Relaxed structures from a DFT study of interstitial H at the intrinsic stacking fault on (111) in BN (F-43m)

They can include metastable forms and reference structures, such as a clean host or a free molecule. Learned potentials proposed many of the starting structures, and made any amorphous part.

A guest at one site (B132HN132, charge +1), relaxed in r2SCAN:
265
Lattice="7.6573 -4.4209 0 0 8.8419 0 0 0 22.9619" pbc="T T T"
N 6.381 -2.215 1.542
N 2.552 -0.005 1.542
N 5.105 -0.005 1.542
N 1.276 2.206 1.542
N 3.829 2.206 1.542
N 6.381 2.206 1.542
N 0 4.416 1.542
N 2.552 4.415 1.541
N 5.105 4.416 1.542
N 1.276 6.626 1.542
N 3.828 6.626 1.542
N -0.001 8.837 1.542
B 3.829 -0.743 2.057
B 6.381 -0.742 2.058
B -0.001 1.468 2.058
B 2.552 1.468 2.058
B 5.105 1.468 2.058
B 1.276 3.678 2.058
B 3.829 3.678 2.057
B 6.381 3.679 2.058
B 0 5.889 2.058
B 2.552 5.888 2.056
B 5.105 5.889 2.058
B 1.276 8.099 2.057
N 7.656 -2.956 3.627
N 3.829 -0.746 3.625
N 6.381 -0.745 3.628
N 2.552 1.465 3.626
N 5.106 1.465 3.627
N 1.276 3.675 3.627
N 3.829 3.675 3.626
N 6.381 3.676 3.628
N 0 5.886 3.627
N 2.552 5.884 3.624
N 5.105 5.886 3.627
N 1.276 8.096 3.625
B 5.105 -1.483 4.141
B 1.275 0.727 4.139
B 3.83 0.727 4.138
B 6.382 0.728 4.142
B 0 2.938 4.141
B 2.552 2.938 4.139
B 5.105 2.938 4.14
B 1.276 5.148 4.139
B 3.829 5.148 4.139
B 6.38 5.149 4.142
B 0 7.359 4.141
B 2.552 7.355 4.135
N 5.106 -1.485 5.713
N 1.275 0.724 5.71
N 3.83 0.724 5.709
N 6.383 0.725 5.715
N 0 2.936 5.715
N 2.552 2.936 5.712
N 5.105 2.936 5.714
N 1.276 5.145 5.712
N 3.829 5.145 5.711
N 6.379 5.146 5.715
N 2.553 7.349 5.701
N -0.001 7.357 5.714
B 6.381 -2.222 6.228
B 2.553 -0.027 6.205
B 5.107 -0.012 6.225
B 1.275 2.198 6.221
B 3.83 2.198 6.219
B 6.381 2.199 6.227
B 0.001 4.409 6.227
B 2.552 4.411 6.22
B 5.104 4.408 6.226
B 7.655 4.409 6.227
B 1.275 6.618 6.222
B 3.83 6.616 6.221
N 6.383 -2.222 7.803
N 2.553 -0.045 7.761
N 5.108 -0.013 7.801
N 1.282 2.191 7.804
N 3.824 2.192 7.801
N 6.38 2.199 7.802
N 0.006 4.407 7.806
N 2.551 4.413 7.801
N 5.099 4.406 7.805
N 7.654 4.409 7.802
N 1.274 6.617 7.798
N 3.832 6.613 7.796
B 2.551 1.398 8.241
B 7.656 -2.958 8.317
B 3.839 -0.764 8.304
B 6.385 -0.748 8.319
B 5.108 1.46 8.314
B 7.656 1.465 8.315
B 1.286 3.677 8.308
B 3.818 3.682 8.302
B 6.378 3.672 8.319
B 2.552 5.891 8.313
B 5.108 5.883 8.315
B 1.269 8.085 8.307
N 2.577 1.267 9.796
N 5.117 -2.949 9.889
N 3.851 -0.778 9.883
N 6.389 -0.738 9.891
N 0.009 1.477 9.889
N 5.099 1.468 9.888
N 7.648 1.482 9.888
H 2.918 2.204 9.877
N 1.272 3.714 9.903
N 3.817 3.714 9.905
N 6.372 3.683 9.891
N 2.55 5.908 9.892
N 1.269 8.095 9.884
B 6.384 -3.685 10.42
B 2.553 -1.472 10.417
B 5.121 -1.484 10.417
B 7.651 -1.471 10.432
B 1.253 0.715 10.413
B 3.869 0.655 10.406
B 6.382 0.738 10.42
B 5.109 2.946 10.435
B 7.648 2.951 10.417
B 1.253 5.217 10.428
B 3.845 5.217 10.431
B 2.52 3.348 10.579
N 6.383 -3.672 11.991
N 2.552 -1.461 11.99
N 5.108 -1.462 11.991
N 7.656 -1.459 11.997
N 3.827 0.744 11.975
N 6.379 0.75 11.991
N 1.28 0.754 11.978
N 2.547 3.013 12.004
N 5.102 2.96 11.995
N 7.654 2.963 11.99
N 1.266 5.186 11.999
N 3.836 5.185 11.998
B 5.113 -2.927 12.532
B 7.656 -2.934 12.526
B 1.277 -0.726 12.524
B 3.828 -0.73 12.526
B 6.376 -0.722 12.529
B 2.552 1.474 12.507
B 5.105 1.483 12.524
B 7.648 1.496 12.531
B 6.385 3.699 12.529
B 2.551 5.918 12.535
B 1.246 3.718 12.555
B 3.852 3.717 12.55
N 5.107 -2.933 14.094
N 1.276 -0.723 14.088
N 3.828 -0.724 14.089
N 6.379 -0.724 14.093
N 0 1.486 14.09
N 2.553 1.492 14.074
N 5.103 1.486 14.088
N 7.654 1.489 14.094
N 1.27 3.702 14.099
N 3.832 3.702 14.096
N 6.381 3.697 14.092
N 2.551 5.909 14.095
B 6.381 -3.672 14.623
B 2.552 -1.459 14.623
B 5.104 -1.46 14.624
B 7.652 -1.462 14.626
B 3.829 0.75 14.616
B 6.379 0.749 14.623
B 1.275 0.75 14.616
B 2.552 2.962 14.62
B 5.108 2.959 14.624
B 7.656 2.961 14.623
B 1.273 5.176 14.628
B 3.83 5.175 14.627
N 6.381 -3.674 16.175
N 2.552 -1.462 16.174
N 5.104 -1.463 16.175
N 7.656 -1.464 16.176
N 1.277 0.748 16.17
N 3.827 0.748 16.17
N 6.38 0.747 16.175
N 2.552 2.957 16.171
N 5.105 2.957 16.174
N 1.275 5.169 16.176
N 3.828 5.169 16.176
N 0 7.379 16.175
B 3.828 -2.2 16.701
B 6.38 -2.201 16.701
B 0 0.01 16.699
B 2.552 0.01 16.698
B 5.104 0.01 16.699
B 7.656 0.01 16.701
B 1.275 2.22 16.699
B 3.828 2.219 16.699
B 6.381 2.22 16.701
B 2.552 4.431 16.7
B 5.105 4.43 16.701
B 1.276 6.642 16.702
N 3.828 -2.203 18.256
N 6.38 -2.204 18.256
N 0 0.007 18.255
N 2.552 0.007 18.255
N 5.104 0.007 18.255
N 7.656 0.007 18.256
N 1.276 2.217 18.255
N 3.828 2.217 18.254
N 6.381 2.217 18.256
N 2.552 4.427 18.255
N 5.105 4.428 18.256
N 1.276 6.639 18.256
B 5.104 -2.941 18.779
B 1.276 -0.731 18.779
B 3.828 -0.731 18.779
B 6.38 -0.731 18.779
B 0 1.48 18.779
B 2.552 1.479 18.778
B 5.104 1.48 18.779
B 1.276 3.69 18.779
B 3.828 3.69 18.779
B 6.381 3.69 18.779
B -0.001 5.901 18.779
B 2.552 5.901 18.779
N 5.104 -2.944 20.338
N 1.276 -0.734 20.338
N 3.828 -0.734 20.337
N 6.38 -0.734 20.338
N 0 1.477 20.337
N 2.552 1.477 20.337
N 5.104 1.477 20.337
N 1.276 3.687 20.337
N 3.828 3.687 20.337
N 6.381 3.687 20.337
N 0 5.898 20.338
N 2.552 5.897 20.338
B 6.381 -3.682 20.859
B 2.552 -1.472 20.858
B 5.104 -1.472 20.859
B 1.276 0.739 20.858
B 3.828 0.739 20.858
B 6.381 0.739 20.859
B -0.001 2.949 20.858
B 2.552 2.949 20.858
B 5.104 2.949 20.858
B 1.276 5.16 20.858
B 3.828 5.16 20.858
B 0 7.37 20.859
N 5.104 -1.474 22.42
N 1.276 0.736 22.42
N 3.828 0.736 22.42
N 6.381 0.736 22.42
N 0 2.946 22.42
N 2.552 2.946 22.42
N 5.105 2.946 22.42
N 1.276 5.157 22.42
N 3.828 5.157 22.42
N 6.381 5.157 22.42
N 0 7.367 22.42
N 2.552 7.367 22.42
B 6.381 -2.212 22.939
B 2.552 -0.002 22.939
B 5.105 -0.002 22.939
B 1.276 2.209 22.939
B 3.828 2.209 22.939
B 6.381 2.209 22.939
B 0 4.419 22.939
B 2.552 4.419 22.938
B 5.105 4.419 22.939
B 1.276 6.63 22.939
B 3.828 6.629 22.939
B 0 8.84 22.939

A guest at one site (B132HN132, charge +1), relaxed in r2SCAN:
265
Lattice="7.6573 -4.4209 0 0 8.8419 0 0 0 22.9619" pbc="T T T"
N 6.377 -2.211 1.538
N 2.549 -0.002 1.537
N 5.102 -0.001 1.537
N 7.653 0 1.538
N 1.272 2.21 1.537
N 3.826 2.21 1.537
N 6.379 2.21 1.538
N 2.549 4.42 1.537
N 5.103 4.421 1.538
N 7.654 4.42 1.537
N 1.273 6.63 1.538
N 3.826 6.63 1.538
B 7.652 -2.948 2.049
B 3.826 -0.739 2.049
B 2.549 1.473 2.047
B 5.103 1.473 2.049
B 1.272 3.684 2.049
B 3.826 3.684 2.049
B 1.272 8.103 2.049
B 6.376 -0.737 2.051
B 7.654 1.473 2.052
B 6.379 3.684 2.051
B 2.549 5.892 2.051
B 5.101 5.894 2.052
N 7.65 -2.948 3.619
N 3.825 -0.741 3.618
N 6.375 -0.737 3.621
N 2.548 1.472 3.615
N 5.103 1.473 3.619
N 7.653 1.472 3.624
N 1.27 3.684 3.618
N 3.826 3.684 3.619
N 6.378 3.683 3.622
N 2.548 5.891 3.621
N 5.1 5.893 3.624
N 1.271 8.101 3.619
B 5.101 -1.476 4.136
B 7.648 -1.473 4.126
B 1.268 0.733 4.12
B 3.827 0.733 4.12
B 6.378 0.735 4.137
B 2.547 2.95 4.12
B 5.104 2.948 4.127
B 7.652 2.944 4.136
B 1.271 5.157 4.136
B 3.825 5.157 4.137
B 6.375 5.156 4.136
B 2.548 7.361 4.126
N 5.1 -1.476 5.712
N 7.646 -1.472 5.699
N 1.267 0.732 5.69
N 3.826 0.732 5.691
N 6.377 0.734 5.713
N 2.546 2.949 5.691
N 5.103 2.947 5.702
N 7.65 2.944 5.712
N 1.271 5.156 5.712
N 3.823 5.157 5.713
N 6.374 5.155 5.712
N 2.547 7.36 5.699
B 6.373 -2.215 6.228
B 2.546 -0.023 6.167
B 5.106 -0.006 6.224
B 7.654 0 6.229
B 1.252 2.218 6.167
B 3.835 2.215 6.165
B 6.377 2.205 6.229
B 2.547 4.427 6.224
B 5.097 4.421 6.229
B 7.644 4.415 6.223
B 1.268 6.628 6.228
B 3.826 6.63 6.229
N 3.824 -2.203 7.803
N 6.38 -2.215 7.8
N 2.542 -0.005 7.765
N 5.104 -0.003 7.8
N 1.266 2.205 7.765
N 3.813 2.203 7.764
N 6.369 2.205 7.802
N 0.003 4.415 7.803
N 2.548 4.423 7.8
N 5.093 4.415 7.802
N 7.647 4.416 7.797
N 1.271 6.634 7.8
B 2.511 1.451 7.907
B 7.642 -2.963 8.319
B 3.84 -0.734 8.326
B 6.385 -0.743 8.328
B 5.111 1.454 8.323
B 7.654 1.471 8.326
B 1.283 3.694 8.326
B 3.814 3.701 8.323
B 6.37 3.679 8.327
B 2.548 5.903 8.327
B 5.1 5.895 8.326
B 1.255 8.101 8.319
H 2.966 1.714 9.201
N 5.106 -2.946 9.887
N 1.281 -0.728 9.883
N 3.827 -0.727 9.896
N 6.384 -0.737 9.889
N 0.009 1.475 9.883
N 5.099 1.472 9.896
N 1.283 3.68 9.896
N 3.824 3.682 9.896
N 6.379 3.684 9.888
N 0.001 5.896 9.887
N 2.553 5.899 9.889
N 2.58 1.491 10.099
B 6.38 -3.684 10.42
B 2.555 -1.471 10.424
B 5.11 -1.475 10.423
B 1.256 0.726 10.438
B 6.389 0.737 10.423
B 0.002 2.95 10.424
B 5.108 2.95 10.429
B 7.656 2.948 10.42
B 1.277 5.165 10.423
B 3.831 5.166 10.423
B 3.87 0.713 10.505
B 2.552 2.996 10.505
N 6.385 -3.681 11.989
N 2.556 -1.469 11.993
N 5.11 -1.473 11.992
N 1.277 0.738 12.001
N 3.85 0.729 12.035
N 6.387 0.74 11.992
N 0.005 2.95 11.993
N 5.107 2.949 11.996
N 2.555 2.971 12.035
N 1.278 5.163 11.992
N 3.833 5.163 11.992
N 0.003 7.372 11.989
B 5.11 -2.944 12.526
B 1.279 -0.737 12.531
B 3.837 -0.744 12.544
B 6.386 -0.735 12.528
B 0 1.478 12.531
B 5.119 1.477 12.545
B 1.273 3.696 12.544
B 3.838 3.697 12.545
B 6.385 3.687 12.526
B 0.004 5.899 12.526
B 2.555 5.899 12.528
B 2.558 1.478 12.553
N 5.109 -2.945 14.093
N 1.279 -0.735 14.095
N 3.832 -0.739 14.102
N 6.384 -0.734 14.094
N 0.002 1.477 14.095
N 2.555 1.476 14.103
N 5.112 1.478 14.102
N 1.275 3.69 14.102
N 3.835 3.69 14.102
N 6.385 3.688 14.093
N 0.003 5.898 14.093
N 2.555 5.897 14.094
B 6.384 -3.681 14.622
B 2.555 -1.473 14.625
B 5.109 -1.473 14.625
B 1.277 0.738 14.626
B 3.834 0.738 14.629
B 6.386 0.74 14.625
B 0.001 2.951 14.625
B 2.555 2.953 14.629
B 5.111 2.952 14.627
B 1.278 5.163 14.625
B 3.833 5.162 14.625
B 0.003 7.371 14.622
N 6.383 -3.682 16.176
N 2.554 -1.472 16.178
N 5.108 -1.472 16.178
N 1.277 0.739 16.177
N 3.831 0.739 16.179
N 6.384 0.739 16.178
N 0.001 2.949 16.178
N 2.554 2.95 16.179
N 5.108 2.95 16.179
N 1.278 5.161 16.178
N 3.831 5.161 16.178
N 0.002 7.37 16.176
B 3.831 -2.208 16.701
B 6.383 -2.209 16.701
B 0.001 0.002 16.7
B 2.554 0.001 16.701
B 5.108 0.001 16.701
B 1.277 2.212 16.701
B 3.831 2.213 16.701
B 6.384 2.212 16.701
B 0.002 4.423 16.701
B 2.554 4.424 16.701
B 5.107 4.424 16.701
B 1.278 6.634 16.701
N 3.829 -2.209 18.257
N 6.382 -2.209 18.257
N 0.001 0.001 18.257
N 2.553 0.001 18.257
N 5.106 0.001 18.257
N 1.277 2.212 18.257
N 3.83 2.212 18.257
N 6.382 2.212 18.257
N 0.001 4.422 18.257
N 2.553 4.423 18.257
N 5.106 4.423 18.257
N 1.277 6.633 18.257
B 5.105 -2.946 18.777
B 1.277 -0.736 18.777
B 3.829 -0.736 18.777
B 6.382 -0.736 18.777
B 0 1.475 18.777
B 2.553 1.475 18.777
B 5.106 1.475 18.777
B 1.277 3.685 18.777
B 3.829 3.686 18.777
B 6.382 3.685 18.777
B 0.001 5.896 18.777
B 2.553 5.896 18.777
N 5.104 -2.947 20.337
N 1.276 -0.736 20.337
N 3.828 -0.736 20.337
N 6.381 -0.736 20.337
N 0 1.474 20.337
N 2.552 1.474 20.337
N 5.104 1.474 20.337
N 1.276 3.685 20.337
N 3.828 3.685 20.337
N 6.381 3.685 20.337
N 0 5.895 20.337
N 2.552 5.895 20.337
B 6.38 -3.683 20.855
B 2.552 -1.473 20.855
B 5.104 -1.473 20.855
B 7.656 -1.473 20.855
B 1.275 0.737 20.855
B 3.828 0.737 20.855
B 6.38 0.737 20.855
B 2.552 2.948 20.855
B 5.104 2.948 20.855
B 1.275 5.158 20.855
B 3.828 5.158 20.855
B -0.001 7.369 20.855
N 6.379 -3.684 22.418
N 5.103 -1.474 22.418
N 7.655 -1.474 22.418
N 1.274 0.737 22.418
N 3.827 0.737 22.418
N 6.379 0.737 22.418
N 2.551 2.947 22.418
N 5.103 2.947 22.418
N 7.656 2.947 22.418
N 1.274 5.158 22.418
N 3.827 5.158 22.418
N 2.551 7.368 22.418
B 6.378 -2.21 22.933
B 2.55 -0.001 22.932
B 5.103 0 22.933
B 7.655 0 22.933
B 1.274 2.21 22.932
B 3.827 2.21 22.933
B 6.379 2.21 22.933
B 2.55 4.421 22.933
B 5.103 4.421 22.933
B 7.655 4.421 22.933
B 1.274 6.631 22.933
B 3.827 6.631 22.933

A guest at one site (B132HN132, charge +1), relaxed in r2SCAN:
265
Lattice="7.6573 -4.4209 0 0 8.8419 0 0 0 22.9619" pbc="T T T"
N 3.83 -2.21 1.544
N 6.382 -2.21 1.544
N 0.001 0.001 1.544
N 2.554 0.001 1.544
N 5.106 0.001 1.544
N 1.278 2.211 1.544
N 3.83 2.211 1.544
N 6.382 2.211 1.544
N 0.001 4.422 1.544
N 2.554 4.422 1.544
N 5.106 4.422 1.544
N 1.278 6.632 1.544
B 5.106 -2.947 2.061
B 1.278 -0.736 2.061
B 3.83 -0.736 2.061
B 6.382 -0.736 2.061
B 0.001 1.474 2.061
B 2.554 1.474 2.061
B 5.106 1.474 2.061
B 1.277 3.685 2.061
B 3.83 3.685 2.061
B 6.382 3.685 2.061
B 0.001 5.895 2.061
B 2.554 5.895 2.061
N 5.106 -2.947 3.625
N 1.278 -0.737 3.625
N 3.83 -0.737 3.625
N 6.382 -0.736 3.625
N 0.001 1.474 3.625
N 2.554 1.474 3.625
N 5.106 1.474 3.625
N 1.277 3.684 3.625
N 3.83 3.684 3.625
N 6.383 3.685 3.625
N 0.001 5.895 3.625
N 2.554 5.895 3.625
B 6.382 -3.684 4.139
B 2.554 -1.474 4.139
B 5.106 -1.474 4.139
B 1.277 0.737 4.139
B 3.83 0.737 4.139
B 6.382 0.737 4.139
B 0.001 2.948 4.139
B 2.554 2.948 4.139
B 5.107 2.948 4.139
B 1.277 5.158 4.139
B 3.83 5.158 4.139
B 0.002 7.368 4.139
N 6.382 -3.684 5.707
N 2.554 -1.475 5.706
N 5.106 -1.474 5.707
N 1.277 0.736 5.706
N 3.83 0.736 5.706
N 6.382 0.737 5.707
N 0 2.947 5.707
N 2.554 2.947 5.706
N 5.107 2.947 5.707
N 1.277 5.157 5.707
N 3.83 5.157 5.707
N 0.002 7.368 5.707
B 6.381 -2.21 6.219
B 0 -0.001 6.218
B 2.554 -0.002 6.215
B 5.107 -0.001 6.218
B 1.276 2.211 6.215
B 3.831 2.211 6.215
B 6.384 2.211 6.219
B 0 4.421 6.219
B 2.554 4.421 6.218
B 5.107 4.421 6.219
B 1.277 6.63 6.219
B 3.83 6.63 6.219
N 6.381 -2.211 7.79
N 2.554 -0.003 7.786
N 5.107 -0.002 7.789
N 1.276 2.21 7.786
N 3.831 2.21 7.786
N 6.384 2.21 7.79
N 0 4.421 7.79
N 2.554 4.421 7.789
N 5.108 4.421 7.79
N 1.277 6.629 7.79
N 3.83 6.629 7.79
N 0 8.84 7.789
B 5.106 -2.948 8.306
B 7.652 -2.947 8.295
B 3.832 -0.744 8.294
B 6.383 -0.738 8.305
B 2.554 1.472 8.276
B 5.112 1.474 8.295
B 1.274 3.688 8.295
B 3.834 3.688 8.295
B 6.382 3.683 8.305
B 0.001 5.894 8.306
B 2.554 5.894 8.305
B 1.275 8.098 8.294
N 5.106 -2.949 9.881
N 7.651 -2.949 9.866
N 3.834 -0.745 9.865
N 6.384 -0.739 9.88
N 2.554 1.472 9.86
N 5.114 1.472 9.866
N 1.274 3.689 9.866
N 3.833 3.689 9.866
N 6.38 3.682 9.88
N 0.002 5.893 9.881
N 2.554 5.895 9.88
N 1.274 8.097 9.865
B 1.239 0.713 10.337
B 3.868 0.713 10.337
B 2.554 2.987 10.337
B 5.111 -1.479 10.402
B 7.656 -1.473 10.397
B 6.388 0.734 10.402
B 5.109 2.948 10.397
B 7.654 2.942 10.402
B 1.276 5.162 10.403
B 3.831 5.162 10.403
B 6.376 5.155 10.402
B 2.554 7.364 10.397
N 1.27 0.729 11.938
N 3.837 0.729 11.938
N 2.554 2.949 11.939
N 6.387 -3.682 11.985
N 5.102 -1.473 11.986
N 6.378 0.739 11.985
B 2.554 1.459 11.953
N 0.001 2.947 11.984
N 5.107 2.947 11.984
N 1.278 5.15 11.986
N 3.829 5.15 11.986
N 0.006 7.369 11.986
N 2.554 7.365 11.983
B 5.106 -2.948 12.52
B 7.653 -2.937 12.515
B 3.823 -0.748 12.516
B 6.377 -0.735 12.52
B 5.112 1.484 12.515
B 1.266 3.682 12.517
B 3.842 3.682 12.517
B 6.388 3.686 12.52
B 0.001 5.894 12.52
B 2.554 5.888 12.52
B 1.284 8.094 12.516
H 2.554 1.622 13.365
N 5.106 -2.946 14.092
N 1.28 -0.727 14.093
N 3.827 -0.727 14.093
N 6.384 -0.736 14.092
N 0.009 1.473 14.093
N 5.098 1.473 14.093
N 1.284 3.679 14.097
N 3.823 3.68 14.097
N 6.381 3.684 14.092
N 0.001 5.896 14.092
N 2.554 5.898 14.092
N 2.554 1.484 14.339
B 2.554 -1.47 14.625
B 5.109 -1.473 14.624
B 6.385 0.736 14.624
B 0.002 2.948 14.627
B 5.105 2.948 14.627
B 7.655 2.948 14.624
B 1.278 5.164 14.625
B 3.829 5.164 14.625
B 6.38 5.157 14.624
B 1.249 0.724 14.679
B 3.859 0.724 14.679
B 2.554 2.99 14.704
N 6.381 -3.683 16.181
N 2.554 -1.47 16.181
N 5.108 -1.472 16.181
N 1.263 0.731 16.214
N 3.845 0.731 16.214
N 6.384 0.738 16.181
N 0.002 2.949 16.182
N 5.105 2.949 16.182
N 2.554 2.973 16.226
N 1.278 5.163 16.182
N 3.83 5.163 16.182
N 0 7.37 16.181
B 3.832 -2.207 16.708
B 6.382 -2.21 16.708
B 2.554 -0.004 16.726
B 5.115 -0.003 16.723
B 1.27 2.217 16.729
B 3.837 2.217 16.729
B 6.383 2.211 16.708
B 0.002 4.425 16.709
B 2.554 4.438 16.729
B 5.105 4.425 16.709
B 7.65 4.418 16.723
B 1.276 6.635 16.708
N 3.831 -2.207 18.264
N 6.383 -2.209 18.264
N 2.554 0.001 18.272
N 5.112 0 18.272
N 1.275 2.214 18.274
N 3.832 2.214 18.274
N 6.382 2.212 18.264
N 0.002 4.423 18.264
N 2.554 4.432 18.275
N 5.105 4.423 18.264
N 7.653 4.42 18.272
N 1.277 6.635 18.264
B 5.106 -2.945 18.789
B 7.656 -2.946 18.794
B 1.275 -0.736 18.794
B 3.832 -0.736 18.794
B 6.385 -0.736 18.792
B 2.554 1.476 18.795
B 5.109 1.475 18.794
B 1.277 3.69 18.795
B 3.831 3.69 18.795
B 6.38 3.685 18.792
B 0.001 5.897 18.789
B 2.554 5.901 18.794
N 5.106 -2.945 20.345
N 1.277 -0.735 20.347
N 3.831 -0.735 20.347
N 6.384 -0.736 20.347
N 0 1.475 20.348
N 2.554 1.476 20.348
N 5.107 1.475 20.348
N 1.277 3.687 20.348
N 3.83 3.687 20.348
N 6.381 3.685 20.347
N 0.001 5.897 20.345
N 2.554 5.899 20.348
B 6.381 -3.683 20.868
B 2.554 -1.471 20.87
B 5.107 -1.472 20.868
B 1.277 0.738 20.869
B 3.831 0.738 20.869
B 6.383 0.738 20.868
B 0.001 2.949 20.87
B 2.554 2.95 20.869
B 5.106 2.949 20.87
B 1.277 5.161 20.869
B 3.83 5.161 20.869
B 0.001 7.37 20.868
N 6.382 -3.683 22.426
N 2.554 -1.472 22.427
N 5.106 -1.472 22.426
N 1.277 0.738 22.426
N 3.83 0.738 22.426
N 6.383 0.738 22.426
N 0.001 2.949 22.427
N 2.554 2.949 22.426
N 5.106 2.949 22.427
N 1.277 5.16 22.426
N 3.83 5.16 22.426
N 0.001 7.37 22.426
B 3.83 -2.209 22.946
B 6.382 -2.209 22.946
B 0.001 0.001 22.945
B 2.554 0.001 22.946
B 5.106 0.001 22.945
B 1.278 2.212 22.946
B 3.83 2.212 22.946
B 6.382 2.212 22.946
B 0.001 4.422 22.946
B 2.554 4.423 22.945
B 5.106 4.422 22.946
B 1.277 6.633 22.946
